Relaxed point defects in Cu2HgSnSe4 (I-42m)

Each is one defect in a periodic cell, named by the atoms that it adds and removes. Nearby atoms may have rearranged, and its site needn't be the most stable one. Unless it was free, the lattice is the bulk crystal's, which may come from another functional.

One interstitial B atom (BCu12Hg6Se24Sn6, charge -1), loosely relaxed in r2SCAN:
49
Lattice="2.9321 -8.7962 -5.7412 2.9321 8.7962 -5.7412 8.7962 -2.9321 5.7412" pbc="T T T"
Cu 8.792 0.043 -8.555
Cu 5.849 2.86 -8.619
Cu 6.131 -2.77 -8.294
Se 4.445 -1.346 -7.378
Se 10.455 -1.226 -7.371
Se 4.46 4.463 -7.432
Se 7.294 1.452 -7.308
Se 7.459 -4.417 -7.165
Sn 5.856 -5.893 -5.793
Hg 2.989 -2.964 -5.798
Hg 8.817 -2.423 -5.818
Sn 5.811 0.071 -5.717
Sn 5.787 5.862 -5.693
Hg 14.372 -2.944 -5.601
Hg 8.816 2.892 -5.589
Se 10.096 -4.135 -4.267
Se 4.272 1.397 -4.159
Se 7.254 -7.282 -4.117
Se 4.395 -4.516 -4.149
Se 7.109 -1.428 -4.077
Se 13.017 -1.359 -4.051
Se 7.225 4.463 -4.079
Se 4.43 7.365 -4.094
Se 10.15 1.328 -3.968
Se 2.099 4.13 -3.749
Cu 8.774 -5.746 -3.078
Cu 5.701 2.951 -2.987
Cu 11.658 -2.952 -2.906
Cu 2.867 -0.146 -2.89
Cu 5.793 -3.058 -2.838
Cu 8.604 -0.048 -2.78
Cu 11.599 2.873 -2.847
Cu 8.749 5.82 -2.745
Se 10.764 -7.007 -2.365
Se 10.095 -1.565 -1.653
Se 7.142 1.518 -1.688
Se 7.338 -4.461 -1.623
Se 4.325 -1.589 -1.602
Se 1.466 1.286 -1.52
Se 10.094 4.236 -1.514
Hg 11.673 -0.01 -0.264
Sn 8.991 -8.367 -0.023
Sn 8.748 -3.023 -0.001
Hg 5.827 -0.04 0.017
Sn 8.433 2.931 0.037
Se 10.151 -4.499 1.596
Se 7.332 -1.61 1.629
B 9.063 1.739 1.821
Cu 9.033 -0.264 2.684

One interstitial B atom (BCu12Hg6Se24Sn6, atomic moments summing to 0.7 μB), loosely relaxed in r2SCAN:
49
Lattice="2.9321 -8.7962 -5.7412 2.9321 8.7962 -5.7412 8.7962 -2.9321 5.7412" pbc="T T T"
Cu 6.103 -2.93 -8.629
Se 4.618 -1.412 -7.489
Se 4.449 4.504 -7.48
Se 10.216 -1.368 -7.413
Se 7.348 1.53 -7.41
Hg 3.071 2.825 -5.959
Sn 5.815 -5.817 -5.858
Hg 8.769 -2.933 -5.806
Sn 5.982 0.046 -5.816
Hg 3.098 -2.51 -5.658
Sn 5.857 5.802 -5.737
Se 13.285 -1.367 -4.26
Se 7.246 -7.194 -4.217
Se 4.399 -4.395 -4.249
Se 7.317 -1.418 -4.167
Se 4.483 1.355 -4.186
Se 10.337 1.435 -4.178
Se 4.512 7.359 -4.199
Se 10.331 -4.293 -4.136
Se 7.312 4.405 -4.104
B 10.473 -7.946 -3.444
Cu 2.941 -0.148 -3.067
Cu 8.698 -5.686 -3.033
Cu 5.877 -2.966 -2.992
Cu 11.96 -2.934 -3.027
Cu 8.927 -0.081 -2.967
Cu 5.857 -8.696 -2.942
Cu 2.962 -5.812 -2.916
Cu 5.976 2.773 -2.904
Cu 11.601 2.99 -2.827
Cu 8.545 5.587 -2.431
Se 10.388 -1.582 -1.794
Se 7.369 -4.266 -1.684
Se 4.313 -1.645 -1.731
Se 7.474 1.354 -1.663
Se 4.483 4.251 -1.689
Se 10.116 -7.125 -1.641
Se 1.627 1.286 -1.602
Se 9.985 4.041 -1.453
Hg 5.581 0.104 -0.301
Hg 11.531 5.617 -0.188
Sn 8.781 -8.816 -0.051
Sn 8.722 -2.655 -0.054
Hg 5.984 -5.749 -0.037
Sn 8.313 2.293 0.629
Se 10.054 -4.348 1.548
Se 10.604 1.449 1.568
Se 7.114 -1.049 2.026
Cu 9.322 -0.207 2.648

One interstitial B atom (BCu12Hg6Se24Sn6, charge +2, atomic moments summing to 0.7 μB), loosely relaxed in r2SCAN:
49
Lattice="2.9321 -8.7962 -5.7412 2.9321 8.7962 -5.7412 8.7962 -2.9321 5.7412" pbc="T T T"
Cu 5.993 -2.791 -8.494
Se 10.249 -1.333 -7.448
Se 7.262 1.427 -7.392
Se 4.439 4.395 -7.385
Se 7.376 -4.337 -7.289
Se 4.478 -1.389 -7.291
Sn 5.798 -5.758 -5.83
Hg 8.96 -2.828 -5.674
Sn 5.955 -0.006 -5.699
Hg 8.808 2.799 -5.747
Sn 5.809 5.832 -5.723
Hg 3.326 3.021 -5.453
Se 13.253 -1.368 -4.19
Se 7.296 4.383 -4.165
Se 4.424 7.365 -4.184
Se 7.207 -7.118 -4.077
Se 4.409 -4.413 -4.144
Se 7.327 -1.446 -4.071
Se 10.343 1.372 -4.125
Se 10.234 -4.25 -3.871
Se 4.525 1.251 -3.949
Cu 12.116 -3.095 -3.169
Cu 5.52 3.207 -3.195
Cu 5.814 -8.726 -2.961
Cu 5.917 -3.01 -2.955
Cu 8.804 0.012 -2.951
Cu 2.958 -5.836 -2.876
Cu 11.711 2.844 -2.854
Cu 8.865 -5.907 -2.78
Cu 2.872 -0.085 -2.775
Cu 8.469 5.645 -2.559
Se 10.311 -7.489 -1.769
Se 1.522 1.615 -1.799
Se 10.295 4.433 -1.766
Se 7.329 -4.444 -1.653
Se 4.337 -1.683 -1.71
Se 7.59 1.106 -1.094
Se 9.935 -1.186 -1.028
Hg 5.118 0.161 -0.166
Sn 8.837 -8.804 -0.075
Hg 11.713 -5.949 -0.129
B 8.458 -0.297 0.049
Sn 8.83 -3.297 0.056
Sn 8.861 3.2 0.129
Se 7.363 -1.474 1.29
Se 10.419 1.679 1.643
Se 10.304 -4.527 1.694
Cu 8.88 0.052 2.273
Hg 8.856 -2.838 5.565

One interstitial C atom (CCu12Hg6Se24Sn6, charge +2), loosely relaxed in r2SCAN:
49
Lattice="2.9321 -8.7962 -5.7412 2.9321 8.7962 -5.7412 8.7962 -2.9321 5.7412" pbc="T T T"
Cu 8.778 0.053 -8.561
Cu 6.145 -2.808 -8.395
Se 10.328 -1.37 -7.381
Se 4.382 4.394 -7.444
Se 4.56 -1.442 -7.257
Se 7.295 1.455 -7.326
Se 7.442 -4.447 -7.208
Sn 5.769 -5.8 -5.766
Hg 2.979 2.897 -5.775
Sn 5.974 -0.004 -5.658
Sn 11.785 -0.031 -5.694
Sn 5.76 5.725 -5.725
Hg 9.085 -2.988 -5.636
Se 7.325 4.359 -4.185
Se 10.508 -4.598 -4.086
Se 4.396 -4.393 -4.119
Se 7.444 -1.478 -4.077
Se 13.26 -1.461 -4.14
Se 10.267 1.299 -4.063
Se 4.407 1.358 -4.126
Se 4.527 7.331 -4.118
Se 7.21 -7.156 -4.033
Cu 5.749 3.026 -2.986
Cu 2.957 -5.866 -2.867
Cu 8.89 -5.894 -2.862
Cu 5.938 -2.965 -2.933
Cu 11.939 -3.033 -2.925
Cu 2.865 -0.039 -2.898
Cu 8.692 -0.083 -2.418
Cu 8.366 5.454 -2.381
Se 4.206 -1.738 -1.756
Se 6.787 1.132 -1.847
Se 7.418 -4.369 -1.673
Se 10.396 -1.61 -1.717
Se 1.482 1.485 -1.661
Se 10.263 -7.395 -1.59
Se 10.186 4.195 -1.606
C 8.152 0.839 -0.583
Sn 8.786 -2.826 -0.109
Hg 6.035 -5.945 -0.019
Hg 11.663 -5.772 0.023
Hg 4.953 -0.135 0.046
Hg 11.734 5.779 -0.049
Sn 9.086 2.678 0.174
Se 7.747 -0.458 0.848
Se 10.063 -4.267 1.61
Se 10.665 1.559 1.822
Cu 8.768 -5.921 2.774
Cu 8.997 0.19 2.847

One interstitial C atom (CCu12Hg6Se24Sn6, charge +4), loosely relaxed in r2SCAN:
49
Lattice="2.9321 -8.7962 -5.7412 2.9321 8.7962 -5.7412 8.7962 -2.9321 5.7412" pbc="T T T"
Cu 5.986 -2.783 -8.491
Se 10.309 -1.321 -7.475
Se 7.267 1.422 -7.391
Se 4.449 4.397 -7.363
Se 7.313 -4.384 -7.318
Se 4.434 -1.407 -7.306
Sn 5.777 -5.756 -5.768
Hg 8.939 -2.854 -5.81
Hg 8.783 2.841 -5.783
Sn 5.895 0.009 -5.742
Sn 5.819 5.824 -5.695
Hg 3.211 3.072 -5.494
Se 7.285 -1.504 -4.175
Se 10.416 1.494 -4.187
Se 4.407 -4.397 -4.079
Se 10.269 -4.394 -4.083
Se 13.18 -1.35 -4.089
Se 7.291 4.354 -4.141
Se 4.463 7.35 -4.133
Se 7.21 -7.086 -4.029
Se 4.433 1.277 -4.028
Cu 8.824 0.038 -3.363
Cu 12.082 -3.198 -3.239
Cu 5.487 3.185 -3.219
Cu 5.832 -8.717 -2.935
Cu 5.938 -3.014 -2.898
Cu 8.863 -5.858 -2.793
Cu 2.966 -5.846 -2.848
Cu 11.732 2.887 -2.761
Cu 2.951 -0.085 -2.719
Cu 8.416 5.546 -2.465
Se 10.272 -7.405 -1.676
Se 7.38 -4.403 -1.628
Se 4.391 -1.674 -1.648
Se 1.518 1.482 -1.64
Se 10.242 4.367 -1.623
Se 9.832 -1.195 -1.339
Se 7.638 1.11 -1.328
C 8.379 -0.392 -0.48
Hg 11.711 -11.663 0.025
Sn 8.845 -8.812 -0.047
Hg 11.717 -5.901 -0.027
Hg 5.089 0.111 -0.022
Sn 8.878 -3.284 0.105
Sn 8.931 3.028 0.154
Se 7.669 -1.082 1.107
Se 10.398 1.637 1.724
Se 10.3 -4.47 1.795
Cu 8.989 0.121 2.863

One interstitial C atom (CCu12Hg6Se24Sn6), loosely relaxed in r2SCAN:
49
Lattice="2.9321 -8.7962 -5.7412 2.9321 8.7962 -5.7412 8.7962 -2.9321 5.7412" pbc="T T T"
Cu 5.852 2.867 -8.623
Cu 6.16 -2.705 -8.285
Se 4.453 -1.3 -7.38
Se 10.451 -1.262 -7.38
Se 4.449 4.423 -7.401
Se 7.31 1.445 -7.335
Se 7.443 -4.423 -7.201
Sn 5.834 -5.885 -5.814
Hg 8.8 -2.46 -5.833
Hg 3.063 -2.88 -5.745
Sn 5.835 0.1 -5.708
Sn 5.8 5.828 -5.691
Hg 14.36 -2.944 -5.627
Hg 8.818 2.882 -5.605
Se 7.254 -7.28 -4.159
Se 10.107 -4.141 -4.227
Se 4.404 -4.508 -4.145
Se 7.129 -1.417 -4.072
Se 13.025 -1.337 -4.086
Se 4.281 1.394 -4.114
Se 7.244 4.44 -4.067
Se 4.445 7.381 -4.134
Se 10.198 1.317 -4.023
Se 1.99 4.343 -3.753
Cu 8.767 -5.764 -3.068
Cu 5.734 2.928 -2.963
Cu 11.657 -2.899 -2.897
Cu 2.839 -0.149 -2.885
Cu 5.893 -8.757 -2.838
Cu 5.805 -3.041 -2.837
Cu 8.649 -0.039 -2.808
Cu 11.602 2.837 -2.827
Cu 8.766 5.757 -2.686
Se 10.764 -6.986 -2.337
Se 7.149 1.458 -1.664
Se 7.337 -4.458 -1.625
Se 4.304 -1.6 -1.613
Se 10.113 -1.536 -1.615
Se 1.431 1.34 -1.602
Se 10.097 4.152 -1.46
Hg 11.705 -0.036 -0.163
Sn 9.005 -8.392 -0.099
Sn 8.75 -3.035 -0.001
Hg 5.8 -0.112 0.034
Sn 8.359 2.904 0.069
Se 10.132 -4.51 1.613
Se 7.32 -1.652 1.65
C 8.945 1.708 1.813
Cu 9.042 -0.197 2.572

One interstitial C atom (CCu12Hg6Se24Sn6, charge -2), loosely relaxed in r2SCAN:
49
Lattice="2.9321 -8.7962 -5.7412 2.9321 8.7962 -5.7412 8.7962 -2.9321 5.7412" pbc="T T T"
Cu 6.193 -2.691 -8.327
Se 10.499 -1.196 -7.358
Se 4.443 4.439 -7.389
Se 4.479 -1.355 -7.313
Se 7.302 1.467 -7.313
Se 7.531 -4.324 -7.178
Sn 5.796 -5.838 -5.928
Hg 8.912 -2.438 -5.774
Hg 14.445 -2.886 -5.681
Sn 5.831 0.093 -5.68
Sn 5.799 5.867 -5.697
Hg 8.871 2.891 -5.628
Se 7.219 -7.219 -4.194
Se 4.377 -4.466 -4.201
Se 10.169 -4.149 -4.162
Se 7.172 -1.414 -4.06
Se 13.051 -1.36 -4.058
Se 4.326 1.413 -4.08
Se 7.235 4.431 -4.099
Se 4.496 7.435 -4.114
Se 10.179 1.339 -3.971
Se 2.007 4.307 -3.588
Cu 8.823 -5.813 -3.058
Cu 2.941 -5.9 -2.908
Cu 5.813 -3.052 -2.899
Cu 2.852 -0.104 -2.867
Cu 5.747 2.96 -2.919
Cu 5.918 -8.699 -2.804
Cu 11.713 -2.904 -2.802
Cu 11.611 2.894 -2.819
Cu 8.642 -0.039 -2.745
Cu 8.68 5.732 -2.651
Se 10.71 -7.188 -2.382
Se 7.355 -4.478 -1.688
Se 4.311 -1.609 -1.66
Se 1.329 1.335 -1.702
Se 10.167 -1.492 -1.559
Se 7.193 1.519 -1.608
Se 10.079 4.192 -1.432
Hg 11.583 -5.956 -0.15
Sn 9.053 -8.351 -0.007
Sn 8.758 -3.055 -0.049
Hg 5.725 -0.02 -0.006
Hg 11.643 0.12 -0.011
Sn 8.476 2.875 0.183
Se 7.138 -1.808 1.498
Se 10.143 -4.468 1.615
C 8.927 1.481 1.755
Cu 8.87 -0.454 2.311

One interstitial C atom (CCu12Hg6Se24Sn6, charge -4), loosely relaxed in r2SCAN:
49
Lattice="2.9321 -8.7962 -5.7412 2.9321 8.7962 -5.7412 8.7962 -2.9321 5.7412" pbc="T T T"
Cu 6.41 -2.682 -8.218
Se 4.534 4.399 -7.457
Se 10.488 -1.184 -7.35
Se 4.623 -1.344 -7.263
Se 7.336 1.447 -7.319
Se 7.749 -4.3 -7.127
Sn 5.706 -5.785 -6.221
Sn 5.795 5.874 -5.789
Hg 14.22 -3 -5.639
Hg 9.061 -2.496 -5.613
Sn 5.76 0.25 -5.597
Hg 8.904 2.866 -5.638
Se 7.125 -7.134 -4.269
Se 4.404 -4.481 -4.287
Se 10.402 -4.374 -4.3
Se 4.16 1.68 -4.172
Se 7.26 4.47 -4.173
Se 4.481 7.419 -4.166
Se 7.173 -1.375 -4.099
Se 13.019 -1.372 -3.988
Se 10.125 1.351 -3.87
Cu 8.812 -5.773 -3.156
Cu 3.033 -5.942 -2.963
Cu 5.809 -3.027 -2.967
Cu 2.903 -0.016 -3.004
Cu 5.791 2.953 -2.954
Se 1.956 4.302 -2.981
Cu 5.949 -8.704 -2.874
Cu 11.777 -3.112 -2.821
Cu 8.7 5.826 -2.762
Cu 11.635 2.899 -2.742
Cu 8.672 -0.14 -2.647
Se 10.537 -7.179 -2.172
Se 7.327 -4.486 -1.743
Se 4.31 -1.561 -1.729
Se 1.223 1.083 -1.651
Se 10.224 -1.673 -1.614
Se 7.195 1.472 -1.623
Se 10.01 4.226 -1.548
Hg 11.008 0.771 -0.287
Hg 11.667 -5.859 -0.143
Sn 8.737 -3.063 -0.107
Hg 5.619 0.075 -0.033
Sn 8.976 -8.355 0.076
Sn 8.831 2.425 0.206
Se 7.153 -1.713 1.416
Se 10.125 -4.468 1.563
C 8.932 1.411 2.153
Cu 8.885 -0.535 2.503

One interstitial C atom (CCu12Hg6Se24Sn6, charge -3, atomic moments summing to 0.8 μB), loosely relaxed in r2SCAN:
49
Lattice="2.9321 -8.7962 -5.7412 2.9321 8.7962 -5.7412 8.7962 -2.9321 5.7412" pbc="T T T"
Cu 5.86 2.917 -8.619
Cu 6.168 -2.61 -8.393
Se 10.548 -1.15 -7.372
Se 4.418 4.451 -7.362
Se 4.492 -1.33 -7.267
Se 7.314 1.478 -7.305
Se 7.569 -4.179 -7.2
Sn 5.737 -5.818 -6.065
Hg 9.031 -2.475 -5.779
Hg 14.448 -2.847 -5.706
Sn 5.799 5.891 -5.702
Sn 5.872 0.096 -5.648
Hg 8.888 2.941 -5.637
Se 7.228 -7.155 -4.205
Se 4.376 -4.459 -4.161
Se 10.256 -4.153 -4.117
Se 7.243 -1.419 -4.062
Se 7.199 4.404 -4.108
Se 4.524 7.502 -4.144
Se 13.057 -1.349 -4.043
Se 10.162 1.349 -3.966
Se 4.356 1.399 -4.032
Se 2.054 4.317 -3.521
Cu 8.888 -5.827 -3.069
Cu 5.855 -3.045 -2.93
Cu 2.847 -0.15 -2.905
Cu 5.955 -8.65 -2.825
Cu 11.6 2.901 -2.818
Cu 5.722 2.988 -2.835
Cu 11.743 -2.861 -2.726
Cu 8.637 -0.017 -2.696
Cu 8.63 5.673 -2.612
Se 10.739 -7.233 -2.372
Se 1.187 1.22 -1.873
Se 7.394 -4.489 -1.722
Se 4.309 -1.629 -1.695
Se 7.177 1.522 -1.571
Se 10.175 -1.462 -1.509
Se 10.068 4.169 -1.397
Hg 11.622 -6.021 -0.137
Sn 9.076 -8.316 0.013
Sn 8.736 -3.046 -0.046
Hg 5.61 0.013 -0.016
Hg 11.67 0.135 0.069
Sn 8.514 2.809 0.232
Se 6.96 -1.915 1.399
Se 10.124 -4.497 1.563
C 8.968 1.349 1.765
Cu 8.663 -0.56 2.22

One interstitial C atom (CCu12Hg6Se24Sn6, charge -1, atomic moments summing to 0.7 μB), loosely relaxed in r2SCAN:
49
Lattice="2.9321 -8.7962 -5.7412 2.9321 8.7962 -5.7412 8.7962 -2.9321 5.7412" pbc="T T T"
Cu 5.853 2.893 -8.632
Cu 6.171 -2.689 -8.319
Se 10.482 -1.225 -7.368
Se 4.432 4.428 -7.385
Se 4.465 -1.337 -7.333
Se 7.298 1.463 -7.321
Se 7.455 -4.386 -7.189
Sn 5.814 -5.869 -5.839
Hg 8.864 -2.462 -5.812
Sn 5.84 0.087 -5.695
Sn 5.79 5.85 -5.692
Hg 14.403 -2.904 -5.644
Hg 8.827 2.886 -5.608
Se 7.249 -7.251 -4.171
Se 4.384 -4.484 -4.183
Se 10.147 -4.135 -4.191
Se 7.154 -1.425 -4.071
Se 13.03 -1.342 -4.068
Se 4.312 1.396 -4.102
Se 7.229 4.44 -4.079
Se 4.479 7.421 -4.118
Se 10.175 1.333 -3.987
Se 1.993 4.315 -3.68
Cu 8.789 -5.768 -3.072
Cu 5.817 -3.06 -2.876
Cu 2.862 -0.141 -2.884
Cu 5.732 2.95 -2.935
Cu 5.91 -8.717 -2.809
Cu 11.7 -2.904 -2.832
Cu 8.636 -0.041 -2.768
Cu 11.617 2.869 -2.835
Cu 8.732 5.756 -2.696
Se 10.711 -7.109 -2.382
Se 7.342 -4.472 -1.648
Se 4.316 -1.619 -1.633
Se 10.135 -1.52 -1.592
Se 1.422 1.325 -1.618
Se 7.173 1.502 -1.637
Se 10.099 4.193 -1.461
Hg 11.681 -5.933 -0.125
Hg 11.655 0.035 -0.074
Sn 9.017 -8.352 -0.038
Sn 8.758 -3.05 -0.024
Hg 5.775 -0.07 0
Sn 8.428 2.911 0.115
Se 10.151 -4.493 1.604
Se 7.258 -1.711 1.576
C 8.929 1.599 1.756
Cu 8.975 -0.32 2.475

One interstitial C atom (CCu12Hg6Se24Sn6, charge +1, atomic moments summing to 0.8 μB), loosely relaxed in r2SCAN:
49
Lattice="2.9321 -8.7962 -5.7412 2.9321 8.7962 -5.7412 8.7962 -2.9321 5.7412" pbc="T T T"
Cu 5.843 -2.859 -8.605
Cu 5.792 2.673 -8.31
Se 7.227 -4.396 -7.372
Se 10.469 -1.557 -7.406
Se 4.318 -1.457 -7.374
Se 4.435 4.431 -7.349
C 6.615 1.475 -7.144
Se 8.33 0.99 -7.008
Sn 5.846 -5.869 -5.752
Hg 8.672 -2.773 -5.793
Sn 5.571 0.115 -5.756
Hg 2.975 -3.054 -5.662
Se 7.443 -7.257 -4.272
Se 10.222 -4.355 -4.197
Se 7.13 -1.324 -4.193
Se 13.132 -1.447 -4.102
Se 10.329 1.372 -4.074
Se 7.245 4.428 -4.099
Se 4.463 7.307 -4.139
Se 4.402 -4.611 -4.013
Se 4.271 1.492 -4.028
Cu 6.256 -8.994 -3.203
Cu 5.806 -2.949 -2.97
Cu 8.825 -5.829 -2.9
Cu 11.664 -2.947 -2.898
Cu 8.722 -0.02 -2.927
Cu 2.826 -0.014 -2.816
Cu 5.787 2.951 -2.838
Se 7.42 -4.268 -1.715
Se 4.334 -1.524 -1.681
Se 10.221 -1.449 -1.677
Se 7.371 1.553 -1.698
Se 10.211 -7.355 -1.642
Se 1.452 1.535 -1.624
Se 10.286 4.299 -1.626
Hg 5.964 -0.08 -0.144
Hg 11.709 -11.699 -0.004
Sn 8.832 -8.799 -0.019
Sn 2.944 -2.923 -0.022
Sn 8.869 -2.895 -0.041
Hg 11.618 0.085 0.034
Sn 8.733 2.987 -0.022
Hg 6.235 -5.48 0.253
Se 10.222 -4.374 1.598
Se 7.409 -1.515 1.584
Se 10.157 1.605 1.634
Cu 8.833 -5.9 2.83
Cu 5.988 -3.045 2.791
Cu 8.782 0.032 2.852

One interstitial C atom (CCu12Hg6Se24Sn6, charge +3, atomic moments summing to 0.6 μB), loosely relaxed in r2SCAN:
49
Lattice="2.9321 -8.7962 -5.7412 2.9321 8.7962 -5.7412 8.7962 -2.9321 5.7412" pbc="T T T"
Cu 5.939 -2.806 -8.526
Se 10.302 -1.316 -7.457
Se 7.266 1.419 -7.389
Se 7.303 -4.364 -7.317
Se 4.431 -1.412 -7.303
Se 4.436 4.395 -7.341
Sn 5.8 -5.767 -5.756
Hg 8.937 -2.864 -5.785
Hg 8.777 2.854 -5.786
Hg 2.935 -8.731 -5.737
Sn 5.899 0.008 -5.737
Sn 5.809 5.821 -5.683
Hg 3.142 2.993 -5.533
Se 7.291 -1.489 -4.165
Se 10.411 1.497 -4.186
Se 4.419 -4.407 -4.081
Se 10.297 -4.385 -4.073
Se 13.198 -1.34 -4.103
Se 7.289 4.359 -4.127
Se 4.458 7.348 -4.122
Se 7.242 -7.095 -4.025
Se 4.444 1.28 -4.014
Cu 8.833 0.04 -3.338
Cu 12.101 -3.177 -3.235
Cu 5.471 3.2 -3.217
Cu 5.838 -8.714 -2.938
Cu 5.933 -2.998 -2.902
Cu 2.96 -5.83 -2.831
Cu 8.882 -5.849 -2.783
Cu 11.731 2.889 -2.762
Cu 2.94 -0.086 -2.719
Cu 8.423 5.569 -2.464
Se 10.296 -7.401 -1.672
Se 7.369 -4.407 -1.639
Se 4.374 -1.68 -1.643
Se 1.535 1.511 -1.642
Se 10.24 4.376 -1.627
Se 7.615 1.084 -1.355
Se 9.881 -1.204 -1.318
C 8.386 -0.39 -0.491
Sn 8.851 -8.796 -0.05
Hg 11.719 -5.9 -0.011
Hg 5.157 0.085 -0.003
Sn 8.849 -3.259 0.091
Sn 8.881 2.996 0.102
Se 7.694 -1.083 1.128
Se 10.366 1.633 1.684
Se 10.288 -4.461 1.784
Cu 8.976 0.105 2.848
